Relaxed structures from a DFT study of these cases:
- a 2-atom Ag cluster on monolayer 1T-HfS2
- a single Ag adatom on monolayer 1T-HfS2
- a 3-atom Ag cluster on monolayer 1T-HfS2
- a 4-atom Ag cluster on monolayer 1T-HfS2
- a 5-atom Ag cluster on monolayer 1T-HfS2
- a 6-atom Ag cluster on monolayer 1T-HfS2

They can include metastable forms and reference structures, such as a clean host or a free molecule. Learned potentials proposed many of the starting structures, and made any amorphous part.

A slab (Ag3Hf16S32), relaxed in r2SCAN+rVV10:
51
Lattice="14.534 0 0 7.267 12.5868 0 0 0 21.4" pbc="T T F"
S 3.631 2.097 2.013
S 7.272 2.095 2.017
S 10.903 2.1 2.022
S 14.531 2.12 1.993
S 5.448 5.224 1.969
S 9.094 5.233 1.99
S 12.734 5.232 1.997
S 16.326 5.231 1.983
S 7.274 8.394 1.997
S 10.913 8.389 1.994
S 14.532 8.389 2.016
S 18.148 8.399 1.968
S 9.09 11.549 1.99
S 12.721 11.539 2.019
S 16.35 11.542 2.017
S 19.977 11.553 1.985
Hf 14.531 0.043 3.403
Hf 5.448 3.138 3.445
Hf 7.259 6.267 3.379
Hf 10.938 6.269 3.41
Hf 18.138 6.276 3.378
Hf 16.342 9.443 3.447
Hf 19.958 9.446 3.374
Hf 9.11 9.456 3.392
Hf 3.639 0.006 3.451
Hf 7.267 0.001 3.462
Hf 10.895 0.005 3.453
Hf 1.819 3.147 3.455
Hf 9.085 3.14 3.455
Hf 12.716 3.145 3.465
Hf 14.536 6.295 3.458
Hf 12.724 9.442 3.454
S 5.425 7.329 4.831
S 1.806 1.046 4.886
S 12.727 1.041 4.894
S 5.445 1.054 4.902
S 9.088 1.051 4.904
S 3.634 4.214 4.879
S 7.263 4.221 4.884
S 10.9 4.205 4.896
S 14.537 4.197 4.895
S 9.096 7.332 4.861
S 12.711 7.335 4.89
S 16.368 7.334 4.881
S 7.264 10.508 4.855
S 10.883 10.48 4.886
S 14.536 10.483 4.903
S 18.189 10.473 4.883
Ag 8.264 7.501 7.207
Ag 6.917 9.808 7.236
Ag 5.619 7.504 7.435

A slab (Ag3Hf16S32), relaxed in r2SCAN+rVV10:
51
Lattice="14.534 0 0 7.267 12.5868 0 0 0 21.4" pbc="T T F"
S 18.187 8.382 1.94
S 3.647 2.091 2.018
S 7.272 2.111 2.026
S 10.887 2.127 1.995
S 14.532 2.099 1.994
S 5.481 5.243 2.018
S 9.083 5.245 2.038
S 12.685 5.241 1.995
S 16.344 5.229 1.963
S 7.284 8.365 2.018
S 10.892 8.381 2.026
S 14.5 8.395 1.961
S 9.096 11.529 2.017
S 12.729 11.531 2.035
S 16.332 11.567 1.96
S 19.994 11.553 1.962
Hf 16.351 9.44 3.304
Hf 0.006 0.007 3.433
Hf 7.269 0.032 3.446
Hf 10.901 0.029 3.39
Hf 1.814 3.137 3.434
Hf 12.72 3.144 3.445
Hf 3.622 6.267 3.37
Hf 14.508 6.277 3.389
Hf 12.69 9.423 3.446
Hf 5.467 9.464 3.371
Hf 3.636 -0.001 3.462
Hf 5.446 3.146 3.47
Hf 9.088 3.147 3.485
Hf 7.3 6.273 3.478
Hf 10.901 6.288 3.485
Hf 9.081 9.444 3.469
S 16.343 7.343 4.808
S 18.163 10.495 4.81
S 5.457 1.047 4.906
S 9.102 1.027 4.894
S 12.708 1.039 4.866
S 1.81 1.053 4.889
S 3.62 4.222 4.878
S 7.264 4.193 4.922
S 10.914 4.187 4.914
S 14.538 4.209 4.866
S 9.084 7.346 4.922
S 12.745 7.336 4.892
S 5.422 7.36 4.894
S 7.238 10.489 4.877
S 10.905 10.484 4.906
S 14.562 10.474 4.898
Ag 16.216 9.524 6.612
Ag 18.554 8.126 6.831
Ag 17.239 8.911 8.966

A slab (Ag3Hf16S32), relaxed in PBEsol:
51
Lattice="14.3895 0 0 7.1948 12.4617 0 0 0 21.1873" pbc="T T F"
S 14.388 2.096 1.943
S 5.398 5.183 1.942
S 8.994 5.188 1.949
S 12.606 5.181 1.942
S 16.17 5.182 1.936
S 17.98 8.314 1.942
S 3.596 2.077 1.963
S 7.196 2.075 1.963
S 10.794 2.078 1.966
S 7.197 8.309 1.988
S 10.795 8.309 1.952
S 14.388 8.307 1.962
S 8.995 11.425 1.953
S 12.592 11.424 1.964
S 16.187 11.425 1.963
S 19.783 11.426 1.95
Hf 3.604 0.006 3.41
Hf 7.195 0 3.415
Hf 10.786 0.005 3.41
Hf 14.388 0.044 3.371
Hf 1.801 3.116 3.413
Hf 5.394 3.106 3.407
Hf 8.995 3.107 3.41
Hf 12.589 3.114 3.418
Hf 7.19 6.204 3.374
Hf 10.829 6.208 3.369
Hf 14.391 6.233 3.413
Hf 17.955 6.212 3.357
Hf 12.599 9.349 3.409
Hf 16.179 9.349 3.406
Hf 9.02 9.361 3.38
Hf 19.76 9.356 3.375
S 5.364 7.25 4.844
S 1.793 1.039 4.855
S 5.393 1.042 4.868
S 8.996 1.04 4.869
S 12.597 1.037 4.859
S 3.596 4.164 4.852
S 7.193 4.163 4.86
S 10.793 4.16 4.859
S 14.391 4.155 4.858
S 9.024 7.252 4.854
S 12.588 7.264 4.855
S 16.196 7.263 4.852
S 7.195 10.419 4.855
S 10.787 10.382 4.86
S 14.391 10.381 4.868
S 17.994 10.379 4.86
Ag 8.358 7.429 7.205
Ag 7.036 9.731 7.197
Ag 5.716 7.441 7.319

A slab (Ag3Hf16S32), relaxed in rev-vdW-DF2:
51
Lattice="14.5171 0 0 7.2586 12.5722 0 0 0 21.3752" pbc="T T F"
S 3.626 2.095 1.998
S 7.259 2.091 1.998
S 10.891 2.097 2.001
S 14.516 2.118 1.976
S 5.439 5.221 1.96
S 9.081 5.226 1.968
S 12.722 5.226 1.975
S 16.309 5.225 1.97
S 7.262 8.384 1.988
S 10.9 8.381 1.972
S 14.516 8.379 1.997
S 18.13 8.386 1.96
S 9.079 11.536 1.973
S 12.706 11.527 2
S 16.328 11.528 1.998
S 19.955 11.537 1.97
Hf 3.635 0.005 3.447
Hf 10.882 0.005 3.446
Hf 14.516 0.044 3.398
Hf 5.441 3.134 3.443
Hf 9.074 3.135 3.445
Hf 7.254 6.259 3.38
Hf 10.925 6.263 3.396
Hf 18.114 6.267 3.383
Hf 9.1 9.444 3.388
Hf 12.711 9.432 3.447
Hf 16.323 9.432 3.442
Hf 19.935 9.439 3.381
Hf 7.259 0 3.457
Hf 1.817 3.143 3.455
Hf 12.7 3.142 3.459
Hf 14.518 6.288 3.455
S 1.805 1.044 4.896
S 12.712 1.041 4.899
S 5.439 1.053 4.911
S 9.078 1.051 4.911
S 3.63 4.207 4.891
S 7.257 4.213 4.891
S 10.887 4.202 4.898
S 14.519 4.192 4.904
S 5.421 7.32 4.853
S 9.092 7.322 4.865
S 12.694 7.327 4.895
S 16.346 7.327 4.891
S 7.258 10.499 4.866
S 10.871 10.467 4.893
S 14.519 10.47 4.911
S 18.164 10.464 4.891
Ag 8.445 7.492 7.294
Ag 7.101 9.83 7.287
Ag 5.761 7.505 7.409

A slab (Ag3Hf16S32), relaxed in PBEsol:
51
Lattice="14.3895 0 0 7.1948 12.4617 0 0 0 21.1873" pbc="T T F"
S 10.778 2.107 1.947
S 14.387 2.078 1.942
S 12.557 5.19 1.947
S 16.184 5.18 1.921
S 14.359 8.315 1.922
S 18.003 8.299 1.912
S 16.167 11.446 1.923
S 19.793 11.434 1.922
S 3.612 2.071 1.967
S 7.201 2.09 1.98
S 5.426 5.196 1.979
S 8.993 5.193 1.993
S 7.206 8.28 1.98
S 10.783 8.296 1.98
S 9.006 11.413 1.968
S 12.607 11.414 1.99
Hf 3.585 6.204 3.347
Hf 16.187 9.347 3.288
Hf 5.413 9.371 3.348
Hf 0.007 0.008 3.393
Hf 3.599 -0.001 3.42
Hf 7.196 0.032 3.413
Hf 10.793 0.031 3.354
Hf 1.796 3.105 3.392
Hf 5.392 3.114 3.431
Hf 8.999 3.116 3.449
Hf 12.594 3.113 3.404
Hf 7.231 6.21 3.447
Hf 10.794 6.226 3.449
Hf 14.363 6.214 3.353
Hf 12.564 9.329 3.412
Hf 8.992 9.35 3.432
S 12.583 1.03 4.835
S 14.393 4.165 4.835
S 16.175 7.262 4.795
S 17.986 10.4 4.796
S 1.792 1.043 4.857
S 5.399 1.037 4.876
S 9.013 1.019 4.866
S 7.192 4.147 4.895
S 10.809 4.144 4.885
S 3.582 4.174 4.85
S 5.376 7.282 4.877
S 8.998 7.275 4.895
S 12.619 7.262 4.866
S 7.17 10.388 4.851
S 10.795 10.383 4.876
S 14.405 10.376 4.883
Ag 16.082 9.413 6.479
Ag 18.4 8.036 6.762
Ag 17.056 8.841 8.859

A slab (Ag3Hf16S32), relaxed in rev-vdW-DF2:
51
Lattice="14.5171 0 0 7.2586 12.5722 0 0 0 21.3752" pbc="T T F"
S 16.323 5.22 1.942
S 14.482 8.387 1.943
S 18.164 8.371 1.92
S 19.972 11.542 1.942
S 16.31 11.553 1.943
S 3.644 2.089 2
S 7.264 2.11 2.011
S 10.874 2.13 1.979
S 14.514 2.097 1.975
S 5.478 5.236 2.002
S 9.075 5.238 2.025
S 12.665 5.234 1.978
S 7.277 8.354 2.003
S 10.878 8.369 2.012
S 9.086 11.514 2
S 12.716 11.517 2.019
Hf 16.333 9.428 3.302
Hf 0.007 0.008 3.429
Hf 7.261 0.032 3.443
Hf 10.888 0.031 3.381
Hf 1.811 3.133 3.428
Hf 12.706 3.14 3.443
Hf 3.616 6.259 3.361
Hf 14.49 6.269 3.38
Hf 12.676 9.411 3.443
Hf 5.461 9.454 3.361
Hf 5.439 3.142 3.468
Hf 9.078 3.143 3.487
Hf 7.294 6.265 3.475
Hf 10.889 6.281 3.488
Hf 9.071 9.434 3.469
Hf 10.89 12.571 3.457
S 16.323 7.329 4.811
S 18.146 10.487 4.813
S 5.45 1.045 4.916
S 9.094 1.025 4.904
S 12.692 1.037 4.874
S 1.808 1.052 4.897
S 3.614 4.218 4.884
S 7.254 4.189 4.934
S 10.903 4.182 4.927
S 14.522 4.205 4.874
S 9.072 7.338 4.934
S 12.733 7.327 4.903
S 5.413 7.352 4.898
S 7.227 10.477 4.885
S 10.893 10.473 4.916
S 14.545 10.461 4.908
Ag 16.216 9.5 6.616
Ag 18.589 8.097 6.89
Ag 17.222 8.906 9.016

A slab (Ag4Hf16S32), relaxed in r2SCAN+rVV10:
52
Lattice="14.534 0 0 7.267 12.5868 0 0 0 21.4" pbc="T T F"
S 12.726 5.257 1.946
S 3.654 2.084 2.015
S 7.247 2.082 2.013
S 10.882 2.095 1.964
S 14.574 2.085 1.985
S 5.458 5.236 2.024
S 16.379 5.244 1.975
S 9.069 5.251 1.985
S 7.279 8.391 2.026
S 10.907 8.423 2.014
S 14.538 8.429 1.984
S 18.176 8.396 2.016
S 9.096 11.545 2.007
S 12.723 11.549 2.021
S 16.333 11.54 1.992
S 20.006 11.527 2.017
Hf 12.711 3.146 3.33
Hf 14.547 6.312 3.349
Hf 1.835 3.13 3.417
Hf 9.061 3.129 3.406
Hf 3.636 6.295 3.444
Hf 10.881 6.3 3.382
Hf 16.352 9.443 3.439
Hf 12.713 9.463 3.449
Hf 18.155 12.574 3.4
Hf 5.444 3.142 3.471
Hf 7.263 6.298 3.46
Hf 5.453 9.445 3.454
Hf 9.079 9.445 3.465
Hf 7.281 12.581 3.451
Hf 10.893 12.575 3.477
Hf 14.527 12.581 3.474
S 10.891 4.176 4.828
S 14.527 4.207 4.843
S 5.447 1.045 4.918
S 9.099 1.048 4.88
S 1.804 1.065 4.902
S 12.701 1.082 4.859
S 3.616 4.197 4.889
S 7.281 4.186 4.891
S 5.443 7.339 4.896
S 9.101 7.322 4.897
S 12.731 7.318 4.857
S 16.322 7.33 4.868
S 7.261 10.489 4.901
S 10.896 10.479 4.915
S 14.537 10.477 4.9
S 18.154 10.503 4.883
Ag 12.538 6.434 7.179
Ag 12.396 1.721 7.252
Ag 13.826 4.055 7.286
Ag 11.171 4.107 7.459

A slab (Ag4Hf16S32, net moment 0.3 μB), relaxed in r2SCAN+rVV10:
52
Lattice="14.534 0 0 7.267 12.5868 0 0 0 21.4" pbc="T T F"
S 7.278 8.397 1.946
S 3.623 2.103 2.029
S 7.268 2.103 2.014
S 10.911 2.11 2.009
S 14.528 2.121 2.025
S 5.435 5.224 1.976
S 9.114 5.231 1.994
S 12.727 5.236 2.025
S 16.324 5.233 2.016
S 10.926 8.373 1.994
S 14.52 8.375 1.996
S 18.147 8.38 1.963
S 12.71 11.539 2.014
S 9.085 11.559 1.994
S 16.338 11.553 1.996
S 19.989 11.57 1.988
Hf 7.267 6.271 3.348
Hf 19.978 9.434 3.346
Hf 10.9 0.008 3.433
Hf 14.525 0.025 3.434
Hf 10.93 6.275 3.446
Hf 18.144 6.287 3.409
Hf 9.107 9.443 3.361
Hf 12.726 9.442 3.443
Hf 16.34 9.44 3.399
Hf 14.541 12.585 3.44
Hf 3.635 0.001 3.456
Hf 5.451 3.139 3.453
Hf 9.091 3.136 3.451
Hf 12.712 3.143 3.487
Hf 16.344 3.147 3.482
Hf 14.533 6.297 3.479
S 5.45 7.336 4.823
S 1.812 1.039 4.901
S 5.453 1.049 4.892
S 9.085 1.042 4.892
S 12.712 1.027 4.905
S 3.643 4.217 4.893
S 7.267 4.228 4.873
S 10.89 4.2 4.912
S 14.534 4.201 4.924
S 9.067 7.354 4.856
S 12.713 7.351 4.904
S 16.37 7.362 4.886
S 7.274 10.481 4.858
S 10.88 10.471 4.875
S 14.547 10.483 4.881
S 18.177 10.469 4.861
Ag 8.028 7.738 7.09
Ag 6.532 9.998 7.227
Ag 18.353 9.841 7.293
Ag 5.346 7.627 7.47

A slab (Ag4Hf16S32, net moment 0.3 μB), relaxed in r2SCAN+rVV10:
52
Lattice="14.534 0 0 7.267 12.5868 0 0 0 21.4" pbc="T T F"
S 3.65 2.082 2.019
S 7.245 2.081 2.012
S 10.879 2.087 1.965
S 14.564 2.086 1.985
S 5.449 5.234 2.025
S 9.061 5.245 1.978
S 16.369 5.239 1.991
S 12.723 5.255 1.95
S 7.27 8.389 2.017
S 10.903 8.422 1.997
S 14.532 8.422 1.998
S 18.165 8.387 2.016
S 9.096 11.539 2.006
S 12.716 11.548 2.021
S 16.332 11.534 1.997
S 19.993 11.52 2.002
Hf 12.711 3.143 3.34
Hf 1.836 3.126 3.426
Hf 9.064 3.129 3.409
Hf 10.881 6.304 3.359
Hf 14.549 6.311 3.365
Hf 16.355 9.447 3.448
Hf 19.984 9.447 3.446
Hf 12.715 9.469 3.446
Hf 7.274 12.581 3.437
Hf 18.159 12.576 3.405
Hf 5.447 3.14 3.474
Hf 3.635 6.294 3.454
Hf 7.26 6.297 3.451
Hf 9.078 9.45 3.451
Hf 10.895 12.579 3.479
Hf 14.535 12.582 3.478
S 10.897 4.197 4.83
S 5.452 1.047 4.918
S 1.803 1.058 4.9
S 9.108 1.058 4.885
S 12.707 1.072 4.86
S 3.624 4.196 4.897
S 7.286 4.194 4.889
S 14.535 4.201 4.851
S 5.454 7.343 4.893
S 9.111 7.328 4.876
S 12.718 7.323 4.857
S 16.328 7.332 4.879
S 7.266 10.494 4.895
S 10.899 10.48 4.91
S 14.538 10.482 4.907
S 18.17 10.504 4.885
Ag 12.543 6.377 7.16
Ag 12.425 1.666 7.273
Ag 13.835 3.996 7.282
Ag 11.179 4.054 7.457

A slab (Ag4Hf16S32), relaxed in r2SCAN+rVV10:
52
Lattice="14.534 0 0 7.267 12.5868 0 0 0 21.4" pbc="T T F"
S 9.086 5.224 1.891
S 7.225 8.423 1.918
S 10.945 8.423 1.916
S 3.603 2.099 2.01
S 7.242 2.076 1.98
S 10.926 2.074 1.976
S 14.566 2.099 2.008
S 5.394 5.232 1.986
S 12.774 5.233 1.981
S 12.721 11.544 2.018
S 16.351 11.517 2.05
S 19.981 11.544 2.018
S 9.085 11.612 1.95
S 16.351 5.244 2.07
S 14.538 8.369 2.077
S 18.164 8.368 2.08
Hf 9.086 3.108 3.333
Hf 7.25 6.307 3.258
Hf 10.918 6.306 3.257
Hf 9.084 9.511 3.292
Hf 5.4 3.11 3.415
Hf 12.766 3.11 3.413
Hf 3.63 0.004 3.465
Hf 14.535 0.005 3.465
Hf 1.814 3.138 3.512
Hf 14.551 6.272 3.511
Hf 18.145 6.274 3.513
Hf 16.349 9.434 3.513
Hf 12.716 9.473 3.451
Hf 19.985 9.475 3.455
Hf 14.53 12.579 3.466
Hf 18.173 12.58 3.467
S 9.084 7.395 4.711
S 7.267 4.21 4.824
S 10.903 4.21 4.824
S 1.816 1.03 4.926
S 5.448 1.058 4.904
S 9.084 1.1 4.892
S 12.719 1.058 4.904
S 3.658 4.174 4.937
S 14.507 4.174 4.937
S 5.528 7.325 4.927
S 12.641 7.326 4.926
S 7.311 10.466 4.863
S 10.857 10.467 4.863
S 14.512 10.496 4.929
S 18.189 10.496 4.93
S 16.35 7.329 4.966
Ag 7.41 6.493 6.562
Ag 10.762 6.499 6.565
Ag 9.087 4.28 6.659
Ag 9.085 6.059 8.666

A slab (Ag4Hf16S32), relaxed in r2SCAN+rVV10:
52
Lattice="14.534 0 0 7.267 12.5868 0 0 0 21.4" pbc="T T F"
S 3.617 2.107 1.878
S 7.321 2.118 1.919
S 12.727 11.479 1.918
S 10.905 2.101 2.028
S 14.491 2.092 1.971
S 5.473 5.303 1.976
S 16.336 5.283 1.971
S 14.531 8.386 2.027
S 18.182 8.421 2.005
S 9.045 11.489 1.975
S 16.413 11.501 1.953
S 19.962 11.509 2.006
S 9.07 5.258 2.085
S 12.699 5.254 2.059
S 7.269 8.389 2.073
S 10.884 8.395 2.086
Hf 5.47 3.158 3.247
Hf 10.902 12.562 3.248
Hf 16.319 3.165 3.313
Hf 14.598 12.55 3.296
Hf 18.162 6.354 3.403
Hf 21.744 12.56 3.4
Hf 9.107 3.131 3.465
Hf 12.706 3.146 3.475
Hf 7.26 6.316 3.516
Hf 10.896 6.296 3.522
Hf 14.531 6.303 3.474
Hf 9.06 9.432 3.515
Hf 12.744 9.428 3.467
Hf 16.355 9.437 3.467
Hf 19.978 9.441 3.51
Hf 18.169 12.583 3.469
S 5.496 1.025 4.709
S 1.825 1.041 4.807
S 3.645 4.194 4.808
S 9.042 1.022 4.868
S 12.73 1.039 4.902
S 7.201 4.133 4.929
S 10.896 4.174 4.94
S 14.59 4.167 4.896
S 5.417 7.328 4.934
S 16.365 7.338 4.904
S 12.736 7.358 4.94
S 7.264 10.526 4.931
S 14.541 10.539 4.868
S 18.153 10.497 4.925
S 10.923 10.578 4.929
S 9.074 7.35 4.972
Ag 3.843 0.143 6.552
Ag 2.643 2.673 6.65
Ag 5.436 2.895 6.555
Ag 4.16 1.794 8.691

A slab (Ag4Hf16S32), relaxed in PBEsol:
52
Lattice="14.3895 0 0 7.1948 12.4617 0 0 0 21.1873" pbc="T T F"
S 10.802 2.088 1.95
S 5.391 5.187 1.949
S 7.203 8.307 1.946
S 14.375 8.29 1.945
S 17.977 8.298 1.94
S 8.993 11.434 1.948
S 16.183 11.432 1.945
S 19.79 11.441 1.95
S 3.587 2.083 1.963
S 7.198 2.085 1.953
S 14.38 2.099 1.96
S 9.017 5.198 1.975
S 12.595 5.196 1.981
S 16.166 5.191 1.964
S 10.811 8.283 1.969
S 12.585 11.417 1.955
Hf 19.78 9.341 3.344
Hf 9.022 9.354 3.35
Hf 3.6 0.003 3.402
Hf 10.791 0.012 3.391
Hf 14.38 0.031 3.385
Hf 5.395 3.105 3.401
Hf 9.001 3.104 3.402
Hf 12.585 3.115 3.435
Hf 16.18 3.117 3.423
Hf 7.192 6.206 3.363
Hf 10.823 6.209 3.438
Hf 14.389 6.234 3.441
Hf 17.96 6.221 3.386
Hf 12.601 9.347 3.406
Hf 16.171 9.342 3.364
Hf 14.395 12.458 3.386
S 5.401 1.036 4.849
S 5.381 7.261 4.84
S 7.209 10.397 4.843
S 10.781 10.379 4.849
S 14.4 10.386 4.849
S 17.985 10.374 4.844
S 1.797 1.032 4.854
S 8.992 1.032 4.852
S 12.585 1.023 4.866
S 10.784 4.141 4.885
S 3.603 4.159 4.855
S 7.194 4.161 4.85
S 14.391 4.152 4.883
S 8.987 7.284 4.864
S 12.595 7.282 4.885
S 16.201 7.29 4.862
Ag 7.932 7.647 7.028
Ag 18.237 9.935 7.239
Ag 6.546 9.961 7.172
Ag 5.256 7.653 7.376

A slab (Ag4Hf16S32), relaxed in rev-vdW-DF2:
52
Lattice="14.5171 0 0 7.2586 12.5722 0 0 0 21.3752" pbc="T T F"
S 7.27 8.383 1.938
S 18.125 8.365 1.949
S 3.619 2.103 2.008
S 7.258 2.102 1.997
S 10.896 2.108 1.986
S 14.513 2.124 2
S 5.431 5.22 1.967
S 9.103 5.228 1.989
S 12.711 5.236 2.01
S 16.306 5.23 2
S 10.918 8.36 1.984
S 14.501 8.362 1.975
S 9.08 11.547 1.97
S 12.698 11.523 1.996
S 16.322 11.539 1.978
S 19.965 11.556 1.963
Hf 19.954 9.422 3.342
Hf 3.632 0.002 3.447
Hf 10.889 0.006 3.425
Hf 14.509 0.028 3.415
Hf 5.442 3.135 3.45
Hf 9.079 3.131 3.446
Hf 7.256 6.265 3.362
Hf 18.123 6.279 3.414
Hf 9.1 9.434 3.359
Hf 12.713 9.43 3.443
Hf 16.32 9.425 3.393
Hf 14.524 12.568 3.435
Hf 12.695 3.142 3.477
Hf 16.325 3.146 3.474
Hf 10.915 6.267 3.456
Hf 14.516 6.291 3.477
S 5.44 7.333 4.845
S 1.809 1.036 4.9
S 5.447 1.045 4.9
S 9.076 1.04 4.898
S 12.698 1.026 4.906
S 3.637 4.208 4.903
S 7.258 4.218 4.886
S 10.878 4.187 4.923
S 14.515 4.192 4.93
S 9.055 7.348 4.869
S 12.699 7.343 4.92
S 16.349 7.355 4.895
S 7.266 10.478 4.851
S 10.867 10.462 4.884
S 14.532 10.472 4.891
S 18.157 10.456 4.862
Ag 8.099 7.67 7.178
Ag 6.69 10.039 7.285
Ag 18.446 10.05 7.359
Ag 5.367 7.72 7.519

A slab (Ag4Hf16S32), relaxed in PBEsol:
52
Lattice="14.3895 0 0 7.1948 12.4617 0 0 0 21.1873" pbc="T T F"
S 7.177 2.056 1.938
S 10.81 2.057 1.938
S 5.339 5.185 1.948
S 8.994 5.168 1.866
S 12.649 5.186 1.948
S 7.144 8.333 1.872
S 10.844 8.333 1.873
S 8.994 11.508 1.889
S 3.561 2.079 1.956
S 14.426 2.08 1.955
S 16.188 5.194 2.031
S 14.393 8.28 2.042
S 17.984 8.28 2.041
S 12.597 11.427 1.969
S 16.188 11.399 2.004
S 19.779 11.427 1.968
Hf 7.177 6.245 3.238
Hf 10.81 6.245 3.239
Hf 8.993 9.423 3.236
Hf 8.994 3.078 3.32
Hf 3.595 0.005 3.419
Hf 14.391 0.006 3.419
Hf 5.343 3.077 3.371
Hf 12.643 3.077 3.372
Hf 12.589 9.38 3.42
Hf 19.786 9.381 3.42
Hf 14.386 12.454 3.429
Hf 17.991 12.455 3.429
Hf 1.798 3.108 3.475
Hf 14.409 6.209 3.49
Hf 17.966 6.21 3.489
Hf 16.188 9.34 3.482
S 8.993 7.349 4.685
S 7.174 4.159 4.807
S 10.812 4.159 4.808
S 7.245 10.364 4.823
S 10.741 10.364 4.823
S 1.798 1.015 4.891
S 5.391 1.046 4.87
S 12.596 1.045 4.871
S 8.994 1.079 4.869
S 3.624 4.125 4.911
S 14.363 4.125 4.912
S 5.469 7.259 4.915
S 12.518 7.26 4.916
S 16.189 7.26 4.949
S 14.367 10.393 4.904
S 18.009 10.393 4.904
Ag 7.343 6.41 6.445
Ag 10.643 6.412 6.446
Ag 8.994 4.201 6.552
Ag 8.993 5.973 8.556

A slab (Ag4Hf16S32), relaxed in rev-vdW-DF2:
52
Lattice="14.5171 0 0 7.2586 12.5722 0 0 0 21.3752" pbc="T T F"
S 9.074 5.218 1.878
S 7.214 8.413 1.901
S 10.933 8.413 1.9
S 9.073 11.604 1.932
S 3.595 2.096 1.993
S 7.232 2.072 1.96
S 10.915 2.072 1.959
S 14.552 2.096 1.993
S 5.386 5.226 1.97
S 12.761 5.226 1.969
S 12.704 11.532 1.999
S 16.332 11.502 2.03
S 19.959 11.532 2
S 16.332 5.234 2.053
S 14.522 8.357 2.062
S 18.142 8.357 2.063
Hf 9.074 3.104 3.328
Hf 7.24 6.3 3.258
Hf 10.906 6.299 3.258
Hf 9.073 9.503 3.283
Hf 5.391 3.105 3.409
Hf 12.754 3.105 3.409
Hf 12.701 9.464 3.446
Hf 19.962 9.466 3.448
Hf 3.627 0.005 3.463
Hf 14.519 0.006 3.464
Hf 1.813 3.135 3.515
Hf 14.538 6.264 3.51
Hf 18.123 6.265 3.51
Hf 16.331 9.423 3.51
Hf 14.513 12.564 3.46
Hf 18.151 12.565 3.461
S 9.073 7.394 4.718
S 7.255 4.201 4.83
S 10.892 4.201 4.83
S 1.815 1.026 4.938
S 5.444 1.055 4.912
S 9.073 1.095 4.897
S 12.703 1.056 4.913
S 3.656 4.169 4.949
S 14.489 4.169 4.949
S 5.515 7.322 4.935
S 12.632 7.322 4.936
S 7.303 10.454 4.869
S 10.844 10.454 4.869
S 14.495 10.485 4.937
S 18.169 10.485 4.938
S 16.332 7.323 4.977
Ag 7.392 6.492 6.572
Ag 10.755 6.496 6.574
Ag 9.075 4.258 6.672
Ag 9.073 6.055 8.701

A slab (Ag5Hf16S32), relaxed in r2SCAN+rVV10:
53
Lattice="14.534 0 0 7.267 12.5868 0 0 0 21.4" pbc="T T F"
S 18.149 8.387 1.95
S 19.982 11.557 1.948
S 3.632 2.102 2.019
S 7.277 2.099 2.027
S 10.907 2.131 2.006
S 14.532 2.122 2.003
S 5.465 5.228 1.982
S 9.104 5.238 2.023
S 12.708 5.249 2.022
S 16.328 5.236 2.004
S 7.301 8.376 1.963
S 10.915 8.38 2.022
S 14.51 8.369 2.007
S 9.106 11.537 1.982
S 12.722 11.531 2.026
S 16.341 11.545 1.981
Hf 5.465 9.431 3.325
Hf 10.884 0.031 3.372
Hf 3.642 6.28 3.372
Hf 7.28 6.284 3.429
Hf 9.097 9.435 3.431
Hf 16.314 9.438 3.372
Hf 7.283 12.585 3.373
Hf 3.638 0 3.451
Hf 7.26 0.004 3.463
Hf 1.818 3.145 3.455
Hf 5.453 3.143 3.452
Hf 9.08 3.153 3.478
Hf 12.723 3.173 3.463
Hf 10.896 6.298 3.489
Hf 14.512 6.273 3.464
Hf 12.71 9.441 3.476
S 5.441 7.365 4.836
S 7.24 10.483 4.838
S 18.174 10.483 4.829
S 1.793 1.031 4.883
S 5.449 1.049 4.903
S 9.106 1.029 4.885
S 12.714 1.029 4.88
S 3.635 4.223 4.883
S 7.26 4.209 4.899
S 10.905 4.191 4.918
S 14.538 4.19 4.917
S 12.723 7.341 4.919
S 9.065 7.353 4.897
S 16.365 7.353 4.877
S 10.886 10.489 4.9
S 14.558 10.477 4.886
Ag 17.997 7.434 6.843
Ag 20.706 12.158 6.851
Ag 18.986 10.006 7.089
Ag 19.078 8.291 9.105
Ag 20.516 10.782 9.105

A slab (Ag5Hf16S32), relaxed in r2SCAN+rVV10:
53
Lattice="14.534 0 0 7.267 12.5868 0 0 0 21.4" pbc="T T F"
S 12.689 5.251 1.942
S 3.665 2.072 2.004
S 7.253 2.083 2.027
S 10.864 2.08 1.965
S 14.542 2.078 1.97
S 5.471 5.228 1.998
S 9.082 5.243 2.015
S 16.366 5.242 1.959
S 7.277 8.393 2.016
S 10.9 8.402 2.025
S 14.524 8.435 1.977
S 18.165 8.401 1.995
S 9.098 11.533 2.024
S 12.716 11.541 2.047
S 19.985 11.544 2.013
S 16.325 11.555 2
Hf 12.687 3.128 3.311
Hf 14.515 6.319 3.312
Hf 1.853 3.13 3.381
Hf 9.058 3.143 3.44
Hf 3.66 6.284 3.395
Hf 10.89 6.311 3.443
Hf 5.453 9.439 3.439
Hf 16.354 9.469 3.423
Hf 7.288 12.573 3.44
Hf 18.146 12.569 3.428
Hf 7.256 0.003 3.494
Hf 5.454 3.147 3.476
Hf 7.27 6.296 3.453
Hf 9.082 9.439 3.472
Hf 12.712 9.448 3.478
Hf 10.905 12.581 3.488
S 14.534 4.204 4.79
S 16.344 7.333 4.843
S 1.805 1.078 4.885
S 5.449 1.058 4.932
S 9.102 1.057 4.902
S 12.708 1.067 4.87
S 3.61 4.209 4.872
S 7.276 4.199 4.905
S 10.922 4.178 4.864
S 5.44 7.34 4.877
S 9.095 7.332 4.906
S 12.754 7.308 4.867
S 7.26 10.498 4.898
S 10.903 10.483 4.926
S 14.551 10.475 4.911
S 18.164 10.491 4.884
Ag 12.21 2.716 6.8
Ag 14.213 4.542 7.174
Ag 15.787 6.766 7.192
Ag 12.735 3.709 9.207
Ag 14.692 5.84 9.412
